Relaxed structures from a DFT study of these cases:
- SiH3(NSi2H6) adsorbed on bare W(110)
- the reaction SiH3(NSi2H6) → Si3NH7* + H* + H* (in which further bonds part too) on bare W(110)
- the reaction SiH3(NSi2H6) → SiH2(NSi2H6)* + H* on bare W(110)
- the reaction SiH3(NSi2H6) → SiH3* + NSi2H6* on bare W(110)

They can include metastable forms and reference structures, such as a clean host or a free molecule. Learned potentials proposed many of the starting structures, and made any amorphous part.

A slab (H9NSi3W64), relaxed in r2SCAN+rVV10 with the first 32 atoms held:
77
Lattice="10.9511 0 0 -3.6504 10.3248 0 0 0 27.5" pbc="T T F"
W 0.913 1.291 6
W 3.65 1.291 6
W 6.388 1.291 6
W 9.126 1.291 6
W 0 3.872 6
W 2.738 3.872 6
W 5.476 3.872 6
W 8.213 3.872 6
W -0.913 6.453 6
W 1.825 6.453 6
W 4.563 6.453 6
W 7.301 6.453 6
W -1.825 9.034 6
W 0.913 9.034 6
W 3.65 9.034 6
W 6.388 9.034 6
W 0 0 8.235
W 2.738 0 8.235
W 5.476 0 8.235
W 8.213 0 8.235
W -0.913 2.581 8.235
W 1.825 2.581 8.235
W 4.563 2.581 8.235
W 7.301 2.581 8.235
W -1.825 5.162 8.235
W 0.913 5.162 8.235
W 3.65 5.162 8.235
W 6.388 5.162 8.235
W -2.738 7.744 8.235
W 0 7.744 8.235
W 2.738 7.744 8.235
W 5.476 7.744 8.235
W 0.906 1.295 10.483
W 3.648 1.293 10.479
W 6.38 1.278 10.473
W 9.106 1.28 10.475
W 5.473 3.844 10.468
W -0.006 3.876 10.464
W 2.731 3.876 10.483
W 8.206 3.862 10.472
W 7.305 6.45 10.455
W -0.906 6.463 10.471
W 1.828 6.475 10.474
W 4.569 6.451 10.486
W -1.8 9.046 10.468
W 0.921 9.046 10.473
W 3.657 9.029 10.49
W 6.393 9.029 10.486
W 0.001 0 12.646
W 2.736 0.002 12.638
W 8.22 0.007 12.645
W 1.857 2.559 12.65
W 4.56 2.582 12.638
W -1.814 5.154 12.621
W 3.651 5.161 12.646
W 2.733 7.735 12.645
W 1.829 10.322 12.627
W -0.87 2.557 12.699
W 7.308 2.608 12.729
W 0.95 5.13 12.699
W 6.361 5.193 12.678
W -0.023 7.728 12.729
W 5.448 7.763 12.673
W 8.175 7.758 12.679
H 6.365 5.63 14.445
H 7.76 7.609 14.444
H 7.694 2.645 14.537
H 9.927 2.56 14.509
H 0.896 5.275 14.509
H 0.069 7.351 14.538
Si -0.311 4.092 14.681
Si 7.528 4.333 14.743
Si -1.577 6.946 14.742
N -1.792 5.139 14.884
H 0.191 3.737 16.033
H 7.035 4.157 16.132
H -1.577 7.47 16.131

A slab (H9NSi3W64), relaxed in r2SCAN+rVV10 with the first 32 atoms held:
77
Lattice="10.9511 0 0 -3.6504 10.3248 0 0 0 27.5" pbc="T T F"
W 0.913 1.291 6
W 3.65 1.291 6
W 6.388 1.291 6
W 9.126 1.291 6
W 0 3.872 6
W 2.738 3.872 6
W 5.476 3.872 6
W 8.213 3.872 6
W -0.913 6.453 6
W 1.825 6.453 6
W 4.563 6.453 6
W 7.301 6.453 6
W -1.825 9.034 6
W 0.913 9.034 6
W 3.65 9.034 6
W 6.388 9.034 6
W 0 0 8.235
W 2.738 0 8.235
W 5.476 0 8.235
W 8.213 0 8.235
W -0.913 2.581 8.235
W 1.825 2.581 8.235
W 4.563 2.581 8.235
W 7.301 2.581 8.235
W -1.825 5.162 8.235
W 0.913 5.162 8.235
W 3.65 5.162 8.235
W 6.388 5.162 8.235
W -2.738 7.744 8.235
W 0 7.744 8.235
W 2.738 7.744 8.235
W 5.476 7.744 8.235
W 0.903 1.28 10.469
W 3.63 1.282 10.474
W 6.382 1.295 10.478
W 9.124 1.294 10.479
W -0.002 3.847 10.469
W 2.731 3.868 10.473
W 5.471 3.874 10.461
W 8.207 3.877 10.482
W -0.906 6.449 10.482
W 1.827 6.449 10.456
W 4.578 6.463 10.475
W 7.304 6.477 10.475
W -1.821 9.033 10.489
W 0.912 9.032 10.483
W 3.67 9.041 10.477
W 6.391 9.044 10.477
W 2.722 0.024 12.639
W 10.949 0.002 12.634
W 7.327 2.553 12.644
W 10.033 2.589 12.637
W -1.818 5.173 12.642
W 3.657 5.162 12.626
W 8.205 7.746 12.638
W 4.565 10.319 12.639
W 5.479 0.003 12.662
W 1.828 2.611 12.727
W 4.6 2.556 12.691
W 6.428 5.132 12.694
W 0.893 5.193 12.698
W 5.453 7.726 12.749
W -0.029 7.76 12.679
W 2.74 7.769 12.662
H 1.451 8.639 13.756
H 4.463 2.55 14.502
H 2.219 2.612 14.532
H 6.352 5.303 14.5
H 0.945 5.641 14.465
H 5.403 7.341 14.638
Si 5.191 4.073 14.679
Si 3.829 6.91 14.748
Si 2.07 4.301 14.751
N 3.706 5.094 14.892
H 5.721 3.705 16.016
H 1.577 4.119 16.14
H 3.575 7.445 16.114

A slab (H9NSi3W64), relaxed in r2SCAN+rVV10 with the first 32 atoms held:
77
Lattice="10.9511 0 0 -3.6504 10.3248 0 0 0 27.5" pbc="T T F"
W 0.913 1.291 6
W 3.65 1.291 6
W 6.388 1.291 6
W 9.126 1.291 6
W 0 3.872 6
W 2.738 3.872 6
W 5.476 3.872 6
W 8.213 3.872 6
W -0.913 6.453 6
W 1.825 6.453 6
W 4.563 6.453 6
W 7.301 6.453 6
W -1.825 9.034 6
W 0.913 9.034 6
W 3.65 9.034 6
W 6.388 9.034 6
W 0 0 8.235
W 2.738 0 8.235
W 5.476 0 8.235
W 8.213 0 8.235
W -0.913 2.581 8.235
W 1.825 2.581 8.235
W 4.563 2.581 8.235
W 7.301 2.581 8.235
W -1.825 5.162 8.235
W 0.913 5.162 8.235
W 3.65 5.162 8.235
W 6.388 5.162 8.235
W -2.738 7.744 8.235
W 0 7.744 8.235
W 2.738 7.744 8.235
W 5.476 7.744 8.235
W 0.919 1.286 10.478
W 3.671 1.299 10.473
W 6.397 1.302 10.469
W 9.128 1.287 10.478
W -0.02 3.865 10.477
W 2.738 3.874 10.483
W 5.472 3.873 10.488
W 8.211 3.862 10.476
W -0.927 6.443 10.475
W 7.298 6.429 10.476
W 1.824 6.457 10.456
W 4.556 6.457 10.483
W -1.82 9.032 10.461
W 0.919 9.038 10.473
W 6.395 9.029 10.482
W 3.652 9.058 10.469
W 10.925 0.028 12.644
W -0.915 2.587 12.639
W 4.579 2.558 12.639
W 7.304 2.58 12.634
W 6.397 5.16 12.638
W -0.007 7.744 12.626
W 5.468 7.733 12.642
W 4.568 10.317 12.637
W 2.7 0.026 12.691
W 1.822 2.578 12.663
W 0.911 5.138 12.663
W 3.679 5.146 12.678
W -1.802 5.18 12.75
W 2.758 7.712 12.698
W 8.173 7.774 12.694
W 1.823 10.295 12.726
H 2.2 4.266 13.756
H 2.836 0.033 14.502
H 2.698 7.276 14.47
H 8.249 7.603 14.5
H 1.43 10.301 14.528
H -1.752 5.565 14.638
Si -0.178 5.997 14.748
Si -1.541 8.834 14.678
Si 1.579 8.61 14.751
N -0.056 7.813 14.891
H -2.07 9.201 16.016
H 0.074 5.463 16.115
H 2.068 8.797 16.14
